Relaxed point defects in CoNiSi (Pnma)

Each is one defect in a periodic cell, named by the atoms that it adds and removes. Nearby atoms may have rearranged, and its site needn't be the most stable one. Unless it was free, the lattice is the bulk crystal's, which may come from another functional.

One Co vacancy (Co23Ni24Si24, net moment 14.3 μB), relaxed in r2SCAN:
71
Lattice="0 -7.3936 7.0003 4.8692 11.0904 0 0 22.1808 0" pbc="T T T"
Co 0.849 19.435 0.448
Co 0.847 4.596 0.452
Co 0.854 8.317 0.451
Co 0.867 12.011 0.453
Co 0.858 15.715 0.462
Si 3.616 12.013 0.713
Si 3.5 23.103 0.749
Si 3.442 8.308 0.75
Si 3.438 15.723 0.752
Si 3.452 19.414 0.754
Si 3.455 26.796 0.757
Ni 2.242 6.46 1.495
Ni 2.268 10.183 1.486
Ni 2.268 13.844 1.498
Ni 2.24 17.575 1.508
Ni 2.245 21.284 1.476
Ni 2.247 24.923 1.474
Ni 4.706 10.172 1.97
Ni 4.708 13.858 1.971
Ni 4.681 17.555 1.998
Ni 4.684 21.255 2.002
Ni 4.688 24.958 2.008
Ni 4.682 28.65 2.004
Si 0.997 0.925 2.713
Si 1.033 4.619 2.747
Si 1.04 12.022 2.745
Si 1.021 8.317 2.75
Si 1.007 15.711 2.772
Si 1.025 19.402 2.752
Co 3.282 8.307 3.047
Co 3.322 12.019 3.012
Co 3.274 15.719 3.043
Co 3.255 23.106 3.025
Co 3.296 4.633 3.058
Co 3.288 19.388 3.059
Co 1.58 2.77 3.937
Co 1.583 10.171 3.944
Co 1.564 21.257 3.936
Co 1.586 6.466 3.958
Co 1.582 13.874 3.972
Co 1.568 17.548 3.985
Si 3.847 10.169 4.235
Si 3.853 13.868 4.235
Si 3.828 21.253 4.246
Si 3.861 6.461 4.26
Si 3.848 17.553 4.257
Si 3.849 24.961 4.25
Ni 0.176 -2.766 5.003
Ni 0.179 0.929 4.997
Ni 0.193 4.617 4.998
Ni 0.179 8.319 5.005
Ni 0.175 12.011 4.983
Ni 0.217 15.706 5.11
Ni 2.606 0.901 5.481
Ni 2.633 4.62 5.504
Ni 2.605 8.339 5.49
Ni 2.606 12.033 5.49
Ni 2.633 15.713 5.518
Ni 2.602 19.389 5.509
Si 1.403 -0.934 6.244
Si 1.41 2.77 6.238
Si 1.413 6.471 6.254
Si 1.41 10.179 6.252
Si 1.376 13.938 6.3
Si 1.371 17.48 6.308
Co 3.988 2.741 6.536
Co 3.985 6.498 6.542
Co 4.006 10.173 6.542
Co 4.007 13.861 6.542
Co 4.013 21.252 6.545
Co 4.012 17.562 6.55
